Relaxed structures from a DFT study of Mo on Al's site in a stack of amorphous Al2O3 between Mo(110) electrodes with 6.2 more O per nm²

They can include metastable forms and reference structures, such as a clean host or a free molecule. Learned potentials proposed many of the starting structures, and made any amorphous part.

A periodic cell (Al65Mo81O113, net moment 3 μB), relaxed in HSE06:
259
Lattice="10.3305 0 0 -0.961 10.8722 0 -0.2995 -0.2662 28.168" pbc="T T T"
Mo 1.645 2.426 0.005
Mo 1.003 7.757 0.042
Mo 6.805 0.991 0.084
Mo 4.285 1.639 0.058
Mo 9.428 2.948 0.056
Mo 6.551 3.796 0.129
Mo 4.133 4.476 0.061
Mo 1.032 5.237 0.096
Mo 8.831 5.773 0.058
Mo 3.684 7.213 0.118
Mo 0.808 10.609 0.142
Mo 3.408 9.895 0.232
Mo 2.918 0.713 2.231
Mo 7.957 1.986 2.235
Mo 2.694 3.405 2.172
Mo 7.705 4.755 2.202
Mo 2.449 6.108 2.2
Mo -0.195 6.859 2.228
Mo 7.48 7.492 2.21
Mo 4.858 8.115 2.228
Mo 2.194 8.844 2.245
Mo -0.426 9.551 2.156
Mo 7.291 10.15 2.16
Mo 0.285 1.379 2.252
Mo 5.32 2.673 2.275
Mo 0.015 4.051 2.254
Mo 5.078 5.43 2.28
Mo 4.633 10.811 2.265
Mo 9.411 0.355 4.417
Mo 4.143 1.702 4.445
Mo 1.48 2.392 4.449
Mo 9.166 3.087 4.44
Mo 3.889 4.435 4.431
Mo 1.246 5.129 4.436
Mo 6.305 6.456 4.416
Mo 3.643 7.168 4.446
Mo 0.999 7.831 4.408
Mo 8.672 8.518 4.433
Mo 3.421 9.863 4.45
Mo 0.754 10.532 4.431
Mo 6.821 1.024 4.463
Mo 6.54 3.728 4.461
Mo 8.924 5.785 4.456
Mo 6.048 9.196 4.463
Mo 5.357 2.697 6.64
Mo 2.683 3.394 6.627
Mo 7.705 4.761 6.641
Mo 5.07 5.426 6.612
Mo 2.429 6.098 6.632
Mo 7.48 7.527 6.606
Mo -0.438 9.54 6.578
Mo 2.951 0.667 6.688
Mo 0.271 1.369 6.652
Mo 7.974 2.01 6.686
Mo 0.014 4.078 6.69
Mo -0.22 6.808 6.663
Mo 4.866 8.132 6.681
Mo 2.217 8.833 6.682
Mo 7.261 10.205 6.715
Mo 5.615 -0.04 6.761
Mo 8.824 5.861 8.72
Mo 6.185 6.257 8.732
Mo 0.987 7.927 8.744
Mo 9.56 0.306 8.847
Mo 4.118 1.643 8.794
Mo 1.533 2.35 8.845
Mo 3.924 4.272 8.787
Mo 1.316 5.097 8.807
Mo 8.829 8.584 8.814
Mo 0.808 10.517 8.837
Mo 6.737 1.008 8.941
Mo 9.183 3.281 8.852
Mo 6.619 3.6 8.895
Mo 6.073 8.951 8.935
Mo 3.534 9.722 8.909
Mo 3.591 7.162 8.983
O -0.331 4.892 10.048
O 7.369 7.594 10.018
O 2.561 1.099 10.125
O 4.576 5.76 10.131
O 4.955 0.397 10.195
O -0.096 2.139 10.219
O 2.292 3.851 10.17
O 1.725 6.667 10.171
O 6.898 10.578 10.184
O 4.501 8.549 10.463
O 6.436 4.248 10.935
Al 0.178 6.697 11.278
Al 3.646 0.422 11.511
Al 5.208 5.26 11.718
O 7.078 1.565 11.829
Al 2.672 3.354 11.777
Al 7.523 7.383 11.772
Al 8.043 0.139 11.949
Al -0.146 2.269 11.989
O 8.858 6.318 12.034
O 3.911 2.126 12.055
Al 7.266 3.213 12.068
O 0.379 8.319 12.095
O 5.853 6.862 12.225
O 9.785 0.564 12.279
Al 4.537 8.216 12.305
O 7.947 9.051 12.282
O 1.234 10.576 12.343
Al -0.466 9.912 12.44
O 8.969 3.488 12.469
O 3.607 4.735 12.504
O 0.818 5.619 12.59
O 3.633 10.016 12.611
O 2.977 7.435 12.652
O 1.334 2.867 12.832
Al 1.939 8.946 12.796
O 6.022 3.848 13.343
Al 9.515 5.036 13.262
Al 2.407 5.895 13.279
Al 4.667 2.666 13.51
O 6.505 10.6 13.685
Al 7.749 9.411 14.041
O 4.987 8.576 14.054
Al 4.726 10.445 14.084
O 8.102 5.45 14.347
O -0.852 9.716 14.268
O 5.314 1.323 14.417
O 1.71 8.808 14.53
O 3.362 2.84 14.708
Al 1.645 3.432 14.653
O -0.015 4.275 14.743
Al 6.742 4.427 14.898
O 2.174 5.271 14.929
O 7.378 7.973 14.898
O 7.916 3.128 15.439
O -0.202 7.079 15.406
Al 8.397 6.698 15.515
Al 5.611 7.725 15.519
Al 0.124 8.855 15.505
O 5.889 5.916 15.639
O 4.006 10.208 15.809
Al 4.545 2.024 15.915
Al 2.806 8.931 15.877
O 0.885 2.554 16.104
Al 0.791 5.728 16.088
Al 9.541 3.334 16.199
O 5.545 3.51 16.162
O 3.911 7.651 16.329
O 6.316 9.113 16.826
O 1.387 9.3 16.841
Al 7.078 2.749 16.971
O 9.225 9.197 16.999
O 3.335 1.654 17.123
O -0.479 4.854 17.135
O 6.001 1.259 17.225
O 8.059 6.818 17.235
Al 5.118 10.3 17.207
Al 5.612 5.129 17.265
Al 1.652 1.898 17.524
O 1.734 6.48 17.452
O 8.671 2.247 17.628
O 7.178 4.424 17.737
Al 7.755 8.498 17.671
Al 3.587 6.765 17.837
O 3.923 4.909 17.955
Al 0.213 9.755 18.041
O 5.454 6.741 18.17
O 0.975 0.541 18.263
Al 8.65 5.522 18.372
Mo 4.32 0.778 18.668
O 4.419 9.92 18.767
O 1.818 3.047 18.901
Al 1.196 6.945 19.098
Al 3.041 4.243 19.302
O 2.982 7.718 19.295
Al 8.423 2.224 19.375
O -0.488 6.517 19.42
O 7.573 8.298 19.461
O 0.344 8.761 19.52
Al 6.308 6.956 19.679
O 7.574 5.77 19.913
O 2.191 10.503 19.893
O 9.546 3.433 19.983
O 2.14 5.588 20.046
O 7.058 3.128 20.066
O 8.263 0.681 20.17
O 5.416 1.253 20.162
Al 0.774 2.736 20.289
Al 3.424 9.24 20.265
Al 9.153 7.965 20.451
O 3.91 3.486 20.674
O 5 6.696 20.825
Al 0.648 10.436 20.812
O 0.67 1.092 20.853
Al 7.758 4.442 21.022
Al 3.222 6.615 21.038
Al 6.698 0.363 21.078
Al 5.596 2.85 21.066
O -0.967 9.638 21.363
O 4.749 9.717 21.398
Al 9.44 0.406 21.689
O 2.67 8.139 21.736
O 1.296 3.52 21.828
O 6.191 4.471 21.977
O 9.029 7.451 22.229
O 6.266 1.709 22.283
Al 3.015 3.76 22.263
O 8.958 4.703 22.315
O 6.93 10.441 22.299
O 9 2.089 22.354
O 3.513 5.464 22.423
O 1.485 10.39 22.377
Al 5.328 5.942 22.535
Al -0.25 3.416 22.719
Al 5.786 9.206 22.755
O 6.158 7.515 22.9
O 3.589 2.375 23.227
Al -1.019 9.141 23.196
Al 7.579 2.011 23.349
Al 2.124 8.778 23.332
O -0.079 0.123 23.442
Al 8.945 6.104 23.363
Al 3.107 0.647 23.506
O 0.466 8.533 23.96
O 3.067 10.125 24.181
O 0.184 2.995 24.354
O 0.024 5.791 24.387
O 5.122 5.779 24.396
O 7.33 3.302 24.488
O 7.603 6.078 24.488
O 8.029 8.904 24.465
O 2.512 7.347 24.591
O 5.572 9.241 24.563
O 7.403 0.865 24.657
Al 0.437 1.212 24.744
Al 6.719 7.648 24.712
O 2.522 4.364 24.808
O 2.206 1.279 24.902
Al 6.451 4.714 25.062
Al 3.462 5.914 25.069
Al 3.361 2.798 25.157
Al 0.733 7.277 25.249
Al 7.432 10.41 25.26
O 5.077 3.262 25.414
Al 0.776 4.444 25.353
Al 4.242 9.975 25.475
Al 6.38 2.043 25.588
O 9.819 0.399 25.987
O 5.269 0.723 26.252
O 1.277 5.98 26.513
O 6.665 7.656 26.591
O -0.335 8.061 26.555
O 0.36 3.457 26.833
O 6.947 4.903 26.836
O 4.109 5.764 26.773
O 4.057 8.813 26.784
O 2.983 2.696 26.97
O 6.728 10.334 26.959
O 7.322 2.297 27.077
Mo 5.911 6.257 28.029
Mo 8.398 7.888 27.953
Mo 9.347 0.28 28.064
Mo 5.764 8.842 28.104

A periodic cell (Al66Mo80O113), relaxed in HSE06:
259
Lattice="10.3305 0 0 -0.961 10.8722 0 -0.2995 -0.2662 28.168" pbc="T T T"
Mo 1.632 2.437 0.006
Mo 0.99 7.77 0.048
Mo 6.793 1.015 0.081
Mo 4.277 1.652 0.056
Mo 9.415 2.961 0.053
Mo 6.546 3.817 0.122
Mo 4.131 4.492 0.057
Mo 1.02 5.252 0.094
Mo 8.82 5.79 0.06
Mo 3.675 7.223 0.119
Mo 0.793 10.618 0.142
Mo 3.396 9.909 0.231
Mo 2.911 0.721 2.238
Mo 7.947 1.995 2.235
Mo 2.687 3.41 2.175
Mo 7.694 4.766 2.206
Mo 2.44 6.114 2.202
Mo -0.205 6.87 2.234
Mo 7.471 7.502 2.209
Mo 4.848 8.126 2.23
Mo 2.185 8.853 2.246
Mo -0.435 9.563 2.16
Mo 7.28 10.162 2.157
Mo 0.275 1.388 2.252
Mo 5.311 2.682 2.278
Mo 0.005 4.059 2.254
Mo 5.071 5.435 2.28
Mo 4.624 10.82 2.267
Mo 9.403 0.365 4.423
Mo 4.141 1.71 4.45
Mo 9.163 3.097 4.448
Mo 3.886 4.438 4.438
Mo 1.242 5.14 4.439
Mo 6.3 6.464 4.423
Mo 3.637 7.174 4.444
Mo 0.996 7.845 4.412
Mo 8.668 8.529 4.441
Mo 0.752 10.543 4.435
Mo 6.815 1.035 4.47
Mo 1.48 2.401 4.452
Mo 6.54 3.73 4.467
Mo 8.923 5.793 4.464
Mo 6.044 9.205 4.464
Mo 3.422 9.874 4.459
Mo 2.686 3.4 6.629
Mo 5.066 5.427 6.611
Mo 2.422 6.111 6.637
Mo 7.482 7.536 6.595
Mo -0.45 9.553 6.592
Mo 2.954 0.677 6.7
Mo 0.275 1.384 6.655
Mo 7.971 2.016 6.706
Mo 5.367 2.695 6.667
Mo 0.013 4.085 6.702
Mo 7.704 4.773 6.66
Mo -0.229 6.822 6.681
Mo 4.86 8.141 6.68
Mo 2.209 8.837 6.691
Mo 7.244 10.217 6.726
Mo 5.611 -0.052 6.764
Mo 8.813 5.902 8.726
Mo 6.151 6.273 8.737
Mo 9.625 0.39 8.846
Mo 4.147 1.64 8.815
Mo 3.904 4.277 8.798
Mo 1.32 5.107 8.819
Mo 0.98 7.957 8.761
Mo 8.832 8.658 8.833
Mo 0.849 10.546 8.849
Mo 1.55 2.363 8.873
Mo 9.199 3.298 8.877
Mo 6.617 3.613 8.892
Mo 6.057 8.878 8.906
Mo 3.541 9.729 8.922
Mo 3.581 7.148 8.989
Mo 6.814 1.094 9.078
O 7.433 7.509 9.995
O -0.323 4.944 10.073
O 4.571 5.748 10.149
O 6.977 10.465 10.135
O 4.977 0.378 10.215
O 2.597 1.134 10.168
O 2.297 3.861 10.203
O 1.727 6.674 10.174
O -0.066 2.163 10.251
O 4.503 8.532 10.473
O 6.459 4.24 10.959
Al 0.193 6.616 11.29
Al 3.668 0.4 11.539
O 7.19 1.546 11.555
Al 5.22 5.237 11.721
Al 2.713 3.296 11.786
Al 7.558 7.323 11.759
Al 8.099 0.082 11.873
Al -0.105 2.231 12.024
O 3.947 2.082 12.141
Al 7.286 3.169 12.058
O 8.883 6.264 12.072
O 0.405 8.256 12.093
O 5.878 6.836 12.222
O 9.822 0.517 12.256
Al 4.561 8.188 12.307
O 7.988 8.995 12.254
O 1.253 10.522 12.332
Al -0.442 9.852 12.42
O 8.986 3.428 12.514
O 3.65 4.674 12.548
O 0.849 5.562 12.614
O 3.647 9.978 12.614
O 3.012 7.387 12.668
Al 1.957 8.894 12.791
O 1.385 2.82 12.873
Al 9.548 4.981 13.301
Al 2.44 5.846 13.295
O 6.075 3.758 13.372
Al 4.668 2.641 13.62
O 6.518 10.581 13.582
Al 7.752 9.379 14.001
O 5.027 8.56 14.055
Al 4.744 10.418 14.063
O -0.848 9.679 14.25
O 5.399 1.288 14.42
O 8.139 5.415 14.371
O 1.716 8.774 14.526
Al 1.718 3.38 14.712
O 0.047 4.225 14.788
O 3.4 2.706 14.871
Al 6.795 4.371 14.914
O 2.23 5.223 14.946
O 7.394 7.961 14.905
O 8.005 3.105 15.449
O -0.184 7.045 15.408
Al 8.411 6.679 15.519
Al 5.622 7.692 15.523
Al 0.127 8.823 15.488
O 5.908 5.875 15.635
O 3.968 10.218 15.773
Al 2.8 8.916 15.881
Al 4.699 1.853 16.045
Al 0.814 5.689 16.083
O 1.008 2.54 16.19
O 5.597 3.456 16.181
Al 9.621 3.296 16.262
O 3.913 7.633 16.31
O 6.279 9.076 16.833
O 1.369 9.264 16.835
Al 7.163 2.709 16.956
O 9.206 9.19 16.988
O 6.196 1.194 17.083
O -0.443 4.848 17.161
O 8.064 6.805 17.235
Al 5.1 10.307 17.164
Al 5.635 5.08 17.26
O 1.755 6.453 17.444
O 3.581 1.49 17.451
Al 1.818 1.852 17.578
O 8.759 2.262 17.65
O 7.215 4.4 17.741
Al 7.738 8.485 17.655
Al 3.6 6.742 17.815
O 3.936 4.885 17.957
Al 0.192 9.742 18.022
O 5.459 6.716 18.155
O 1.036 0.527 18.266
Al 8.664 5.514 18.373
O 4.179 9.997 18.595
Al 4.253 0.643 18.898
O 1.87 3.022 18.935
Al 1.203 6.924 19.079
Al 3.049 4.258 19.315
O 2.967 7.715 19.273
Al 8.448 2.268 19.381
O -0.488 6.561 19.403
O 7.551 8.309 19.447
O 0.338 8.819 19.547
Al 6.299 6.956 19.667
O 7.581 5.792 19.911
O 2.179 10.589 19.915
O 5.357 1.38 19.975
O 9.569 3.48 19.981
O 2.127 5.594 20.047
O 8.22 0.708 20.125
O 7.083 3.161 20.083
Al 3.357 9.237 20.218
Al 0.78 2.759 20.294
Al 9.134 7.991 20.446
O 3.888 3.529 20.706
O 0.616 1.113 20.835
O 4.975 6.702 20.8
Al 0.594 10.453 20.785
Al 6.629 0.431 20.978
Al 5.57 2.9 20.999
Al 7.743 4.481 21.04
Al 3.203 6.629 21.038
O 4.73 9.751 21.267
O -1.032 9.666 21.357
Al 9.381 0.431 21.672
O 2.651 8.169 21.714
O 1.279 3.528 21.846
O 6.169 4.508 21.963
O 6.178 1.723 22.207
O 9.02 7.473 22.22
O 8.936 2.117 22.329
Al 2.992 3.788 22.297
O 8.949 4.734 22.318
O 6.848 10.515 22.266
O 3.489 5.499 22.432
O 1.427 10.405 22.363
Al 5.308 5.975 22.527
Al -0.29 3.423 22.709
Al 5.732 9.251 22.698
O 6.125 7.561 22.854
O 3.556 2.386 23.244
Al -1.05 9.173 23.19
Al 7.494 2.004 23.299
Al 2.086 8.799 23.319
O -0.132 0.157 23.43
Al 8.931 6.135 23.363
Al 3.048 0.664 23.501
O 0.432 8.558 23.959
O 3.029 10.149 24.158
O 0.14 3.021 24.348
O 7.268 3.311 24.439
O -0.004 5.821 24.399
O 5.102 5.825 24.389
O 7.983 8.939 24.443
O 7.567 6.11 24.458
O 5.514 9.257 24.516
O 7.34 0.879 24.631
O 2.483 7.372 24.578
Al 0.391 1.243 24.739
Al 6.671 7.68 24.683
O 2.497 4.382 24.79
O 2.157 1.293 24.903
Al 6.426 4.739 25.048
Al 3.436 5.938 25.063
Al 3.333 2.81 25.16
Al 7.394 10.444 25.245
Al 0.751 4.464 25.349
Al 0.712 7.303 25.254
O 5.045 3.301 25.418
Al 4.209 10.005 25.456
Al 6.344 2.071 25.578
O 9.771 0.434 25.978
O 5.227 0.752 26.235
O 1.27 6.001 26.51
O 6.646 7.68 26.574
O -0.345 8.091 26.559
O 0.351 3.47 26.829
O 6.938 4.92 26.821
O 4.091 5.781 26.764
O 4.044 8.848 26.773
O 6.694 10.354 26.945
O 2.965 2.706 26.971
O 7.304 2.314 27.059
Mo 5.9 6.278 28.018
Mo 8.386 7.907 27.952
Mo 9.33 0.292 28.058
Mo 5.751 8.86 28.096
